Relaxed structures from a DFT study of an O vacancy holding one H in amorphous Ga-Zn oxide (Ga:Zn = 5:1)

They can include metastable forms and reference structures, such as a clean host or a free molecule. Learned potentials proposed many of the starting structures, and made any amorphous part.

A periodic cell (Ga60O102Zn12), relaxed in r2SCAN:
174
Lattice="12.7802 0 0 0 12.7802 0 0 0 12.7802" pbc="T T T"
O 9.896 12.527 0.082
Ga 9.288 10.711 0.223
O 3.023 11.579 0.195
O 0.741 2.425 0.342
O 3.224 1.589 0.47
O 10.964 4.487 0.597
Zn 8.252 7.319 0.582
Ga 5.129 8.644 0.565
O 5.904 12.727 0.604
O 6.956 4.173 0.804
O 2.791 4.762 0.82
Ga 11.816 2.841 0.864
Ga 4.149 0.125 0.987
O 9.388 9.03 0.991
O 0.597 9.783 0.992
O 8.444 1.589 1.182
Ga 5.803 5.601 1.24
O 4.55 7.03 1.18
O 1.98 7.398 1.417
Zn 2.259 3.074 1.506
Ga 1.793 11.009 1.579
O 11.958 7.284 1.767
O 8.29 11.63 1.828
O 11.205 1.447 1.937
Ga 9.676 0.272 1.999
Ga 7.568 2.987 2.014
Ga 3.184 6.054 2.093
O 1.25 12.71 2.084
Ga 6.823 0.077 2.191
O 7.133 6.637 2.185
Ga 10.358 8.13 2.211
Ga 0.643 8.342 2.188
O 5.393 9.567 2.158
Ga 11.405 5.505 2.332
O 9.684 6.394 2.36
O 12.336 3.873 2.537
O 10.97 11.677 2.515
Ga 12.332 0.144 2.73
O 6.294 1.829 2.744
O 4.777 5.041 2.685
O 3.973 12.402 2.722
O 8.654 3.956 3.132
O 2.48 10.21 3.129
Zn 6.238 8.08 3.247
Ga 4.3 10.622 3.194
O 2.093 2.493 3.433
Ga 8.269 5.778 3.489
Zn 7.928 10.648 3.54
O 2.242 5.7 3.597
Zn 2.48 0.52 3.687
O 9.074 0.953 3.701
O 6.497 11.948 3.788
O 10.591 8.93 3.879
Zn 9.789 2.696 4.012
Ga 0.133 2.92 4.01
O 0.534 8.571 4.005
O 7.823 8.854 4.034
Ga 10.859 10.802 4.158
O 12.529 1.139 4.27
O 11.644 6.01 4.259
Ga 5.657 1.993 4.472
Ga 5.072 5.321 4.489
O 4.961 7.274 4.49
O 4.631 3.46 4.722
O 12.489 11.365 4.693
Ga 2.766 3.493 4.95
O 6.88 5.207 4.853
Ga 11.933 7.736 4.883
Zn 1.317 10.221 4.895
O 4.777 10.259 4.971
O 9.295 11.211 4.981
O 4.561 0.647 5.109
O 11.132 3.394 5.13
Ga 2.186 6.535 5.145
O 8.963 6.609 5.135
O 0.947 3.991 5.286
Ga 8.624 0.26 5.363
Ga 9.034 8.486 5.388
O 1.921 12.513 5.448
O 7.187 1.914 5.519
Ga 5.598 11.909 5.539
Ga 12.26 5.045 5.737
Ga 4.458 8.566 5.694
Ga 0.059 0.096 5.87
O 3.441 5.272 5.927
O 2.654 8.193 5.855
O 0.555 6.723 6.085
Ga 7.937 5.673 6.323
O 10.787 8.268 6.285
O 7.266 12.157 6.38
O 9.885 1 6.506
O 2.863 2.362 6.49
Ga 3.247 0.481 6.568
O 12.715 1.773 6.846
Ga 11.04 2.647 6.854
O 8.13 9.174 6.936
O 0.739 9.828 6.918
Ga 7.113 2.855 7.051
O 8.468 4.145 7.183
O 4.531 12.014 7.187
Ga 1.32 8.139 7.29
O 11.682 4.501 7.415
O 5.067 8.419 7.386
O 11.861 12.114 7.352
Ga 7.946 10.938 7.539
O 5.608 3.891 7.584
Ga 3.776 4.423 7.567
O 7.162 6.606 7.731
Ga 1.396 2.276 7.831
Ga 11.004 8.051 8.102
Ga 10.403 0.229 8.217
O 2.167 0.563 8.166
Ga 6.834 8.479 8.185
Ga 12.51 10.657 8.245
O 2.171 3.956 8.32
O 12.746 7.561 8.526
O 7.581 2.116 8.648
O 10.385 2.243 8.576
Ga 6.199 5.324 8.707
O 6.528 10.443 8.665
O 9.178 11.627 8.71
O 4.413 5.765 8.798
O 2.45 7.844 8.775
O 10.212 6.609 8.894
Ga 4.241 7.617 8.886
O 10.998 9.69 8.883
Ga 5.05 11.548 8.879
Ga 11.557 5.337 9.056
Zn 8.876 3.58 9.183
O 0.388 2.6 9.609
Ga 2.004 12.278 9.648
O 5.79 8.035 9.802
O 8.319 8.678 9.758
O 3.45 11.016 9.771
O 0.645 11.059 9.787
O 5.432 0.135 10.026
O 11.217 0.35 9.965
Ga 6.664 1.464 10.038
O 7.416 4.99 10.008
Ga 1.15 7.198 10.011
Ga 9.576 10.251 10.049
Ga 11.436 2.272 10.145
Ga 1.464 4.022 10.05
O 0.345 5.487 10.082
Zn 8.664 6.741 10.104
O 10.62 4.209 10.24
O 2.391 0.725 10.948
O 5.691 2.68 11.025
O 2.943 3.693 11.003
Ga 6.852 9.183 10.971
O 7.944 0.665 11.097
O 2.629 6.562 11.233
Zn 3.876 1.989 11.271
O 0.789 8.416 11.357
O 5.611 10.497 11.547
Ga 3.801 10.643 11.534
O 8.218 10.568 11.471
O 10.83 10.559 11.508
O 8.545 3.341 11.624
Ga 6.731 4.091 11.663
Zn 0.045 10.173 11.651
Zn 6.749 12.055 11.713
Ga 11.315 12.466 11.661
Ga 9.857 4.67 11.947
O 9.066 6.304 11.935
O 10.928 2.007 11.968
Ga 3.547 5.129 11.956
O 5.36 5.325 12.102
Ga 9.048 1.59 12.198
O 3.593 9.02 12.341
O 0.21 12.242 12.343
Ga 2.161 7.877 12.465
Ga 1.466 0.822 12.56
O 6.731 8.232 12.553

A periodic cell (Ga60HO101Zn12, charge +1), relaxed in r2SCAN:
174
Lattice="12.7802 0 0 0 12.7802 0 0 0 12.7802" pbc="T T T"
O 9.917 12.481 0.071
O 0.702 2.637 0.221
Ga 9.185 10.74 0.272
O 3.149 1.588 0.429
Ga 5.07 8.646 0.502
O 5.854 0.07 0.612
Zn 8.287 7.371 0.576
O 10.662 4.247 0.706
O 7.168 4.316 0.748
Ga 1.324 11.386 0.76
Ga 4.069 0.09 0.948
Ga 11.762 2.728 0.864
O 2.756 4.761 0.876
O 0.968 9.648 0.906
O 9.32 9.076 1.037
O 8.557 1.652 1.181
Ga 5.858 5.653 1.195
O 4.549 7.058 1.252
Zn 2.247 3.074 1.527
H 11.992 7.974 1.455
O 1.89 7.347 1.59
O 11.334 1.231 1.848
O 8.246 11.7 1.778
Ga 9.72 0.273 2.02
Ga 7.776 3.126 1.964
Ga 10.586 8.177 2.024
Ga 3.201 6.027 2.118
O 5.343 9.6 2.088
Ga 6.819 0.208 2.181
O 7.149 6.715 2.174
O 1.196 12.511 2.189
O 9.755 6.5 2.27
Ga 1.353 8.818 2.543
O 10.923 11.548 2.506
O 12.187 3.719 2.553
Ga 10.785 4.946 2.575
O 4.881 4.968 2.589
O 6.463 2.008 2.747
O 3.914 12.335 2.683
Ga 12.312 12.757 2.873
O 8.94 4.131 3.115
Zn 6.141 8.12 3.193
Ga 4.22 10.574 3.17
O 2.061 2.46 3.414
Zn 7.842 10.6 3.369
Ga 8.284 6.003 3.501
O 2.532 9.912 3.457
Zn 2.433 0.462 3.618
O 9.101 0.896 3.745
O 2.482 5.507 3.722
O 6.536 12.007 3.731
O 10.514 8.802 3.817
Ga 0.137 2.831 3.961
O 0.38 8.629 4.055
O 7.689 8.889 4.053
Ga 10.922 10.606 4.105
O 11.494 5.892 4.213
O 12.468 1.111 4.318
Ga 5.714 2.148 4.446
Ga 5.145 5.34 4.365
O 4.927 7.243 4.475
Zn 9.181 2.717 4.561
O 12.472 11.374 4.65
O 4.623 3.57 4.762
O 6.957 5.247 4.783
Ga 11.827 7.636 4.819
Ga 2.727 3.58 4.942
O 4.837 10.262 4.934
Zn 1.321 10.257 5.042
O 9.345 10.964 4.968
O 4.675 0.747 5.062
O 10.883 3.379 5.234
O 0.828 3.948 5.238
Ga 2.125 6.413 5.218
O 8.955 6.736 5.152
Ga 8.849 12.759 5.316
O 7.307 2.263 5.425
Ga 9.001 8.646 5.35
Ga 5.652 11.949 5.443
O 1.927 12.465 5.402
Ga 12.121 4.954 5.713
Ga 4.4 8.575 5.652
Ga 0.066 0.105 5.877
O 2.626 8.069 5.898
O 0.437 6.672 6.012
O 3.243 5.197 6.115
Ga 7.945 5.749 6.319
O 10.79 8.344 6.269
O 7.331 12.2 6.309
O 2.781 2.316 6.388
Ga 3.277 0.496 6.462
O 9.871 0.915 6.53
O 12.695 1.742 6.895
Ga 11.045 2.631 6.911
O 8.105 9.222 6.947
O 0.78 9.771 6.931
Ga 7.106 2.948 7.085
O 4.585 12.072 7.106
O 8.451 4.244 7.242
Ga 1.28 8.042 7.293
O 11.828 12.078 7.292
O 5.021 8.463 7.353
O 11.713 4.46 7.461
Ga 7.901 10.98 7.535
O 5.598 3.936 7.645
Ga 3.769 4.45 7.683
O 7.11 6.659 7.702
Ga 1.429 2.213 7.807
O 2.152 0.474 8.054
Ga 11.022 8.026 8.061
Ga 6.79 8.523 8.144
Ga 12.526 10.662 8.146
Ga 10.406 0.201 8.235
O 2.257 3.773 8.441
O 12.737 7.437 8.523
O 7.588 2.113 8.62
O 10.349 2.203 8.601
Ga 6.2 5.391 8.732
O 6.507 10.49 8.659
O 9.199 11.576 8.691
O 2.422 7.816 8.808
Ga 5.04 11.606 8.812
O 4.404 5.803 8.883
O 10.21 6.606 8.877
Ga 4.223 7.659 8.854
O 11.124 9.627 8.996
Ga 11.585 5.354 9.063
Zn 8.873 3.589 9.227
Ga 2.041 12.263 9.575
O 0.394 2.487 9.678
O 3.464 11 9.691
O 0.657 11.056 9.704
O 5.774 8.092 9.767
O 8.322 8.702 9.763
O 5.427 0.147 10.019
O 11.258 0.295 9.956
Ga 6.7 1.452 10.024
O 7.413 5.069 10.037
Ga 9.498 10.259 10.049
Ga 11.422 2.251 10.143
Ga 1.457 3.905 10.117
O 0.385 5.393 10.082
Zn 8.701 6.773 10.116
Ga 1.224 7.062 10.066
O 10.652 4.207 10.26
O 2.446 0.838 10.754
Zn 12.412 9.736 10.829
O 5.747 2.695 10.997
Ga 6.839 9.169 10.98
O 7.931 0.613 11.104
O 2.938 3.69 11.102
Zn 3.972 2.02 11.205
O 0.605 8.258 11.329
O 2.527 6.613 11.426
Ga 3.786 10.568 11.447
O 10.81 10.566 11.441
O 8.536 3.286 11.495
O 8.171 10.573 11.488
Ga 6.745 4.123 11.642
O 5.584 10.455 11.619
Zn 6.669 12.061 11.743
Ga 11.344 12.424 11.665
O 10.931 1.925 11.943
Ga 9.805 4.642 11.933
O 9.136 6.329 11.937
Ga 3.491 5.172 12.022
O 5.326 5.284 12.148
Ga 9.057 1.554 12.168
Ga 1.477 1.184 12.254
O 3.498 8.984 12.305
O 0.318 12.447 12.333
O 6.686 8.163 12.523
Ga 1.923 8.022 12.632
O 3.019 11.649 12.754

A periodic cell (Ga60HO101Zn12, charge +1), relaxed in HSE06:
174
Lattice="12.7802 0 0 0 12.7802 0 0 0 12.7802" pbc="T T T"
O 9.923 12.471 0.073
O 0.697 2.612 0.229
Ga 9.175 10.745 0.277
O 3.145 1.569 0.427
Ga 5.061 8.631 0.509
O 5.843 0.06 0.624
Zn 8.286 7.386 0.567
O 7.155 4.303 0.742
O 10.676 4.253 0.699
Ga 1.318 11.381 0.761
Ga 11.757 2.725 0.861
O 2.752 4.764 0.883
O 0.978 9.645 0.916
Ga 4.061 0.073 0.95
O 9.332 9.081 1.032
O 8.56 1.655 1.177
Ga 5.857 5.645 1.189
O 4.546 7.042 1.247
Zn 2.255 3.065 1.508
H 11.994 7.979 1.469
O 1.892 7.349 1.594
O 11.324 1.234 1.848
O 8.245 11.71 1.782
Ga 9.712 0.278 2.021
Ga 7.768 3.119 1.957
Ga 10.581 8.18 2.035
Ga 3.198 6.026 2.119
O 5.321 9.579 2.093
Ga 6.808 0.199 2.189
O 7.151 6.708 2.166
O 1.177 12.501 2.188
O 9.76 6.5 2.274
Ga 1.351 8.812 2.549
O 10.916 11.561 2.517
O 12.179 3.715 2.551
Ga 10.788 4.948 2.568
O 4.887 4.955 2.574
O 3.895 12.314 2.679
O 6.47 1.999 2.757
Ga 12.3 12.767 2.875
O 8.935 4.128 3.099
Zn 6.157 8.121 3.198
Ga 4.213 10.561 3.178
O 2.075 2.466 3.409
Zn 7.858 10.619 3.398
Ga 8.286 5.993 3.49
O 2.528 9.898 3.465
Zn 2.42 0.454 3.612
O 2.538 5.523 3.746
O 6.514 11.994 3.725
O 9.094 0.899 3.75
O 10.513 8.809 3.825
Ga 0.179 2.834 3.931
O 0.363 8.642 4.051
O 7.702 8.894 4.053
Ga 10.919 10.61 4.106
O 11.493 5.892 4.21
O 12.482 1.127 4.31
Ga 5.151 5.339 4.337
Ga 5.713 2.154 4.454
O 4.947 7.236 4.484
Zn 9.175 2.724 4.558
O 12.457 11.392 4.654
O 4.625 3.581 4.764
O 6.958 5.247 4.768
Ga 11.834 7.631 4.823
O 4.831 10.255 4.939
Ga 2.734 3.577 4.961
Zn 1.303 10.269 5.033
O 9.348 10.981 4.963
O 4.68 0.748 5.063
O 8.944 6.728 5.143
O 0.825 3.961 5.212
Ga 2.116 6.388 5.245
O 10.852 3.394 5.265
Ga 9.004 8.627 5.349
Ga 8.857 12.768 5.323
O 7.296 2.275 5.437
Ga 5.65 11.948 5.442
O 1.919 12.467 5.4
Ga 4.399 8.564 5.649
Ga 12.105 4.94 5.703
Ga 0.065 0.119 5.872
O 2.635 8.041 5.911
O 0.429 6.673 6.009
O 3.198 5.164 6.152
Ga 7.93 5.751 6.307
O 10.786 8.323 6.268
O 7.334 12.191 6.296
O 2.768 2.296 6.375
Ga 3.274 0.487 6.456
O 9.876 0.91 6.54
O 12.702 1.751 6.892
Ga 11.054 2.633 6.922
O 8.109 9.22 6.941
O 0.787 9.775 6.926
Ga 7.101 2.955 7.095
O 4.586 12.076 7.103
O 8.425 4.263 7.253
Ga 1.296 8.055 7.297
O 5.023 8.46 7.346
O 11.843 12.092 7.298
O 11.723 4.464 7.461
Ga 7.908 10.977 7.524
O 5.596 3.94 7.656
Ga 3.777 4.454 7.707
O 7.106 6.666 7.692
Ga 1.439 2.198 7.808
O 2.157 0.466 8.053
Ga 11.043 8.026 8.057
Ga 6.788 8.53 8.134
Ga 12.533 10.666 8.135
Ga 10.412 0.198 8.238
O 2.3 3.72 8.469
O 12.76 7.464 8.522
O 7.581 2.123 8.627
O 10.352 2.203 8.603
O 6.506 10.492 8.634
Ga 6.214 5.397 8.726
O 9.202 11.57 8.683
Ga 4.233 7.662 8.846
O 2.436 7.821 8.815
Ga 5.044 11.606 8.807
O 4.418 5.812 8.882
O 10.241 6.615 8.891
O 11.131 9.632 8.978
Ga 11.589 5.342 9.065
Zn 8.869 3.59 9.233
Ga 2.047 12.262 9.573
O 0.384 2.496 9.676
O 3.471 11.01 9.697
O 0.663 11.058 9.689
O 5.78 8.107 9.755
O 8.326 8.712 9.771
O 5.443 0.144 10.004
O 11.248 0.299 9.963
Ga 6.7 1.455 10.028
O 7.41 5.076 10.04
Ga 9.493 10.263 10.047
Ga 11.419 2.247 10.145
Ga 1.457 3.9 10.114
O 0.403 5.397 10.051
Zn 8.722 6.784 10.119
Ga 1.231 7.071 10.068
O 10.656 4.209 10.264
O 2.436 0.839 10.752
Zn 12.409 9.729 10.798
O 5.744 2.695 10.996
Ga 6.836 9.175 10.979
O 7.926 0.627 11.115
O 2.918 3.701 11.125
Zn 3.958 2.04 11.211
O 0.607 8.261 11.329
O 2.52 6.618 11.437
Ga 3.789 10.564 11.448
O 10.809 10.564 11.421
O 8.537 3.295 11.497
O 8.17 10.576 11.494
Ga 6.74 4.124 11.636
O 5.583 10.461 11.596
Zn 6.665 12.067 11.744
Ga 11.339 12.411 11.662
O 10.922 1.931 11.942
Ga 9.808 4.644 11.934
O 9.141 6.329 11.938
Ga 3.484 5.183 12.032
O 5.319 5.277 12.149
Ga 9.057 1.564 12.169
Ga 1.473 1.168 12.255
O 3.499 8.986 12.311
O 0.313 12.438 12.333
O 6.676 8.174 12.521
Ga 1.919 8.026 12.636
O 3.009 11.645 12.748

A periodic cell (Ga60O102Zn12), relaxed in HSE06:
174
Lattice="12.7802 0 0 0 12.7802 0 0 0 12.7802" pbc="T T T"
O 9.9 12.517 0.088
Ga 9.299 10.71 0.214
O 3.028 11.57 0.192
O 0.731 2.416 0.348
O 3.213 1.582 0.46
O 10.976 4.495 0.59
Zn 8.247 7.337 0.575
Ga 5.123 8.623 0.581
O 5.89 12.717 0.608
O 6.909 4.136 0.817
O 2.793 4.761 0.826
Ga 11.81 2.845 0.865
Ga 4.136 0.123 0.98
O 9.4 9.037 0.997
O 0.617 9.782 1.001
O 8.464 1.601 1.18
O 4.542 7.012 1.175
Ga 5.79 5.583 1.252
O 1.978 7.404 1.407
Zn 2.255 3.07 1.497
Ga 1.81 11.005 1.591
O 11.956 7.288 1.779
O 8.284 11.644 1.839
O 11.199 1.45 1.932
Ga 9.665 0.277 2.003
Ga 7.561 2.967 2.018
Ga 3.171 6.057 2.094
O 1.235 12.696 2.081
Ga 6.794 0.04 2.2
O 7.13 6.623 2.177
Ga 10.357 8.128 2.22
Ga 0.646 8.34 2.189
O 5.376 9.544 2.168
Ga 11.409 5.511 2.333
O 9.688 6.394 2.368
O 12.319 3.872 2.542
O 10.966 11.69 2.523
Ga 12.323 0.155 2.72
O 4.759 5.048 2.696
O 3.955 12.411 2.711
O 6.316 1.792 2.768
O 8.637 3.951 3.128
O 2.503 10.228 3.139
Ga 4.331 10.643 3.209
Zn 6.242 8.07 3.26
O 2.089 2.494 3.434
Ga 8.266 5.771 3.482
O 2.225 5.74 3.592
Zn 7.931 10.649 3.555
Zn 2.454 0.513 3.677
O 9.073 0.958 3.712
O 6.418 11.867 3.755
O 10.593 8.934 3.88
Zn 9.784 2.709 4.012
Ga 0.138 2.923 4.007
O 0.528 8.584 4.001
O 7.834 8.848 4.034
Ga 10.861 10.802 4.152
O 12.54 1.141 4.261
O 11.645 6.012 4.263
Ga 5.659 1.978 4.487
Ga 5.066 5.312 4.491
O 4.971 7.263 4.508
O 4.63 3.445 4.712
O 12.476 11.369 4.707
O 6.873 5.206 4.849
Ga 11.944 7.733 4.885
Zn 1.313 10.236 4.884
Ga 2.769 3.462 4.961
O 4.756 10.249 4.993
O 9.3 11.222 4.969
O 4.571 0.63 5.118
O 11.135 3.389 5.137
O 8.949 6.601 5.13
Ga 2.18 6.513 5.163
O 0.952 3.997 5.276
Ga 8.648 0.262 5.371
Ga 9.037 8.47 5.387
O 1.915 12.507 5.447
O 7.178 1.911 5.54
Ga 5.59 11.89 5.553
Ga 12.261 5.042 5.734
Ga 4.452 8.554 5.697
Ga 0.059 0.097 5.867
O 3.439 5.247 5.921
O 2.66 8.158 5.876
O 0.55 6.722 6.088
Ga 7.922 5.675 6.317
O 10.787 8.251 6.28
O 7.274 12.138 6.347
O 9.894 0.999 6.518
O 2.854 2.332 6.479
Ga 3.244 0.461 6.565
O 12.726 1.773 6.841
Ga 11.059 2.645 6.859
O 8.136 9.172 6.93
O 0.746 9.829 6.918
Ga 7.108 2.862 7.06
O 8.451 4.157 7.184
O 4.534 12.014 7.198
Ga 1.331 8.147 7.294
O 11.682 4.505 7.411
O 5.073 8.415 7.382
O 11.872 12.124 7.361
Ga 7.95 10.936 7.526
O 5.609 3.902 7.592
Ga 3.788 4.441 7.574
O 7.163 6.612 7.727
Ga 1.408 2.26 7.83
Ga 11.021 8.055 8.096
Ga 10.411 0.227 8.22
O 2.17 0.552 8.165
Ga 6.835 8.486 8.178
Ga 12.516 10.658 8.239
O 2.201 3.926 8.322
O 12.762 7.584 8.527
O 10.394 2.248 8.573
O 6.528 10.446 8.638
O 7.577 2.133 8.656
Ga 6.21 5.334 8.709
O 9.181 11.623 8.697
O 4.424 5.779 8.79
O 2.46 7.85 8.782
O 10.236 6.619 8.9
Ga 4.249 7.626 8.879
O 10.998 9.694 8.869
Ga 5.056 11.549 8.887
Ga 11.558 5.332 9.053
Zn 8.877 3.592 9.173
O 0.385 2.61 9.601
Ga 2.009 12.276 9.649
O 5.797 8.047 9.792
O 8.321 8.69 9.761
O 3.455 11.027 9.781
O 0.65 11.063 9.777
O 5.451 0.142 10.012
O 11.205 0.359 9.969
Ga 6.668 1.474 10.043
Ga 1.467 4.025 10.035
O 7.414 4.997 10.013
Ga 1.155 7.207 10.011
Ga 9.575 10.252 10.039
Ga 11.436 2.274 10.141
O 0.357 5.492 10.053
Zn 8.684 6.753 10.107
O 10.619 4.215 10.24
O 2.384 0.73 10.942
O 5.689 2.685 11.021
O 2.93 3.712 11.011
Ga 6.851 9.189 10.969
O 7.944 0.688 11.108
O 2.621 6.567 11.242
Zn 3.863 2.009 11.271
O 0.797 8.421 11.355
O 5.617 10.514 11.498
Ga 3.813 10.64 11.537
O 8.223 10.571 11.473
O 10.826 10.562 11.494
O 8.542 3.365 11.647
Zn 0.043 10.177 11.64
Ga 6.724 4.091 11.669
Zn 6.756 12.064 11.713
Ga 11.306 12.466 11.659
Ga 9.863 4.68 11.948
O 9.076 6.313 11.937
O 10.92 2.016 11.961
Ga 3.541 5.141 11.966
O 5.356 5.32 12.11
Ga 9.05 1.612 12.202
O 3.608 9.019 12.34
O 0.203 12.25 12.327
Ga 1.455 0.824 12.546
Ga 2.165 7.89 12.463
O 6.723 8.251 12.554

A periodic cell (Ga60HO101Zn12, net moment 1 μB), relaxed in r2SCAN:
174
Lattice="12.7802 0 0 0 12.7802 0 0 0 12.7802" pbc="T T T"
O 9.872 12.567 0.03
O 3.097 11.646 0.09
Ga 9.352 10.709 0.201
O 3.22 1.569 0.348
O 0.738 2.484 0.298
Zn 8.261 7.405 0.537
Ga 5.062 8.584 0.54
O 10.679 4.235 0.6
O 0.932 9.682 0.569
O 5.955 0.093 0.69
Ga 11.788 2.714 0.799
O 7.136 4.295 0.761
O 2.873 4.674 0.894
Ga 4.17 0.16 0.965
O 9.377 9.034 1.006
O 8.512 1.66 1.19
Ga 5.859 5.62 1.284
H 12.05 7.799 1.296
O 4.587 7.062 1.438
Ga 1.899 10.931 1.397
Zn 2.301 2.978 1.48
O 1.882 7.231 1.649
O 8.287 11.642 1.737
O 11.26 1.299 1.863
Ga 10.685 8.089 1.901
Ga 9.697 0.249 1.978
Ga 7.689 3.106 1.986
O 5.559 9.616 2.033
Ga 3.234 5.885 2.202
O 7.22 6.696 2.159
O 1.262 12.466 2.162
Ga 6.913 0.219 2.272
Ga 10.601 4.809 2.412
O 9.83 6.458 2.408
O 10.965 11.592 2.453
O 12.049 3.727 2.596
Ga 12.36 0.033 2.681
O 3.911 12.351 2.668
O 6.415 1.998 2.818
O 4.964 4.976 2.765
O 2.717 9.95 2.808
O 8.861 4.1 3.126
Ga 1.855 8.317 3.131
Ga 4.506 10.67 3.106
Zn 6.094 8.027 3.16
Zn 7.763 10.438 3.154
O 2.353 2.292 3.256
Ga 8.277 6.056 3.586
O 10.598 8.813 3.637
Zn 2.405 0.406 3.678
O 8.911 0.762 3.701
O 6.422 11.851 3.654
O 2.567 5.294 3.864
Ga 10.929 10.602 4.008
O 7.645 8.826 4.051
O 12.575 1.039 4.226
Ga 12.302 2.837 4.173
O 0.446 8.753 4.225
Ga 5.601 2.162 4.494
O 11.699 6.017 4.526
O 4.854 7.37 4.475
Zn 8.972 2.596 4.588
Ga 5.094 5.356 4.61
Ga 2.613 3.396 4.692
Ga 11.724 7.792 4.767
O 12.38 11.313 4.777
O 4.53 3.552 4.936
O 6.949 5.334 4.882
O 4.783 10.323 4.923
O 9.318 10.813 4.878
O 4.661 0.695 5.09
Ga 2.571 6.666 5.136
O 10.716 3.168 5.156
O 0.766 3.786 5.156
O 8.968 6.817 5.212
Ga 8.858 12.587 5.291
Ga 8.923 8.771 5.399
Zn 1.2 10.267 5.375
O 1.886 12.278 5.44
O 7.206 2.288 5.466
Ga 5.642 11.935 5.476
Ga 4.482 8.693 5.732
Ga 12.753 0.055 5.874
Ga 12.631 5.21 5.864
O 2.659 8.468 5.932
O 2.628 2.171 6.212
O 3.877 5.726 6.16
O 10.747 8.5 6.226
O 1.106 6.483 6.281
O 7.317 12.143 6.287
Ga 7.998 5.806 6.397
Ga 3.223 0.399 6.473
O 9.856 0.747 6.474
O 12.622 1.736 6.809
Ga 11.076 2.787 6.914
O 8.04 9.3 6.997
Ga 7.092 2.993 7.126
O 4.551 12.007 7.13
O 8.488 4.248 7.242
O 0.653 9.685 7.178
O 11.798 4.522 7.384
Ga 1.321 7.996 7.378
O 5.053 8.516 7.433
O 11.91 12.069 7.429
Ga 3.835 4.61 7.599
Ga 1.403 2.206 7.684
O 5.622 3.988 7.711
Ga 7.849 11.049 7.653
O 7.128 6.69 7.776
Ga 10.958 8.068 8.015
O 2.137 0.482 8.074
Ga 10.413 0.198 8.193
O 2.296 3.839 8.212
Ga 6.808 8.549 8.237
Ga 12.459 10.633 8.399
O 10.343 2.24 8.515
O 12.61 7.294 8.458
O 7.576 2.14 8.652
Ga 6.187 5.443 8.803
O 10.116 6.604 8.761
O 6.471 10.57 8.773
O 9.18 11.623 8.759
Ga 4.211 7.691 8.908
O 2.399 7.81 8.896
Ga 4.976 11.659 8.883
Ga 11.64 5.49 8.983
O 4.394 5.836 8.982
O 10.984 9.619 8.977
Zn 8.879 3.607 9.216
O 0.399 2.567 9.467
Ga 1.986 12.285 9.617
O 5.745 8.124 9.832
O 8.279 8.719 9.772
O 3.422 11.018 9.76
O 5.224 0.359 9.923
O 11.221 0.365 9.925
Ga 1.533 3.925 9.939
O 0.631 11.077 9.898
Ga 6.63 1.5 10.044
Ga 11.454 2.293 10.061
O 7.411 5.109 10.086
O 0.429 5.38 10.051
Zn 8.71 6.802 10.102
Ga 9.553 10.245 10.075
O 10.677 4.264 10.169
Ga 1.21 7.065 10.171
O 2.321 0.841 10.802
O 5.712 2.747 11.042
O 2.973 3.734 10.981
Ga 6.819 9.235 10.996
O 7.864 0.649 11.109
Zn 3.908 1.981 11.14
O 0.518 8.239 11.347
O 8.537 3.307 11.477
O 2.505 6.628 11.528
Ga 3.785 10.579 11.514
O 8.207 10.566 11.508
O 10.827 10.594 11.525
Zn 0.026 10.109 11.61
O 5.6 10.569 11.559
Ga 11.339 12.52 11.644
Ga 6.717 4.157 11.661
Ga 9.819 4.658 11.832
O 10.936 1.986 11.886
O 9.165 6.353 11.932
Zn 6.791 12.047 11.892
Ga 3.488 5.165 12.008
Ga 9.037 1.579 12.156
O 5.32 5.344 12.213
Ga 1.474 0.906 12.429
O 3.519 8.975 12.369
O 0.195 12.371 12.401
O 6.668 8.185 12.512
Ga 1.834 8.057 12.723
